Relaxed structures: Nb6V7

In Nb6V7, every V atom was replaced by Cr or Fe. Each began in the structure of Nb6V7, and the atoms and the lattice relaxed within its symmetry.

Nb6V7 (R-3m), relaxed in r2SCAN:
{"group": "R-3m", "cell": {"a": 5.048, "c": 27.792}, "sites": [["Nb", "6c", 0, 0, 0.1675], ["Nb", "6c", 0, 0, 0.3513], ["Nb", "6c", 0, 0, 0.4548], ["V", "3a", 0, 0, 0], ["V", "18h", 0.0015, 0.5007, 0.4076]]}

Nb6V7 (R-3m), relaxed in r2SCAN+rVV10:
{"group": "R-3m", "cell": {"a": 5.034, "c": 27.734}, "sites": [["Nb", "6c", 0, 0, 0.1674], ["Nb", "6c", 0, 0, 0.3512], ["Nb", "6c", 0, 0, 0.4549], ["V", "3a", 0, 0, 0], ["V", "18h", 0.0016, 0.5008, 0.4077]]}

Nb6Cr7 (R-3m), relaxed in r2SCAN:
{"group": "R-3m", "cell": {"a": 4.899, "c": 27.496}, "sites": [["Cr", "3a", 0, 0, 0], ["Cr", "18h", 0.0028, 0.5014, 0.4066], ["Nb", "6c", 0, 0, 0.1675], ["Nb", "6c", 0, 0, 0.3506], ["Nb", "6c", 0, 0, 0.4525]]}

Nb6Cr7 (R-3m), relaxed in PBEsol:
{"group": "R-3m", "cell": {"a": 4.868, "c": 27.254}, "sites": [["Cr", "3a", 0, 0, 0], ["Cr", "18h", 0.0026, 0.5013, 0.4068], ["Nb", "6c", 0, 0, 0.1675], ["Nb", "6c", 0, 0, 0.3505], ["Nb", "6c", 0, 0, 0.4525]]}

Nb6Fe7 (R-3m), spin-polarized, relaxed in r2SCAN:
{"group": "R-3m", "cell": {"a": 4.916, "c": 26.996}, "sites": [["Fe", "3a", 0, 0, 0], ["Fe", "18h", 0.0017, 0.5009, 0.4077], ["Nb", "6c", 0, 0, 0.1683], ["Nb", "6c", 0, 0, 0.3493], ["Nb", "6c", 0, 0, 0.4531]]}

Nb6Fe7 (R-3m), spin-polarized, relaxed in r2SCAN+rVV10:
{"group": "R-3m", "cell": {"a": 4.899, "c": 26.898}, "sites": [["Fe", "3a", 0, 0, 0], ["Fe", "18h", 0.0017, 0.5009, 0.4078], ["Nb", "6c", 0, 0, 0.1681], ["Nb", "6c", 0, 0, 0.3492], ["Nb", "6c", 0, 0, 0.453]]}

Nb6Fe7 (R-3m), held on the lattice of Nb6V7, spin-polarized, relaxed in r2SCAN:
{"group": "R-3m", "cell": {"a": 5.048, "c": 27.792}, "sites": [["Fe", "3a", 0, 0, 0], ["Fe", "18h", 0.001, 0.5005, 0.4077], ["Nb", "6c", 0, 0, 0.1688], ["Nb", "6c", 0, 0, 0.3498], ["Nb", "6c", 0, 0, 0.4542]]}

Nb6Fe7 (R-3m), held on the lattice of Nb6V7, spin-polarized, relaxed in PBEsol:
{"group": "R-3m", "cell": {"a": 5.002, "c": 27.589}, "sites": [["Fe", "3a", 0, 0, 0], ["Fe", "18h", 0.0005, 0.5003, 0.5922], ["Nb", "6c", 0, 0, 0.1673], ["Nb", "6c", 0, 0, 0.3476], ["Nb", "6c", 0, 0, 0.4509]]}
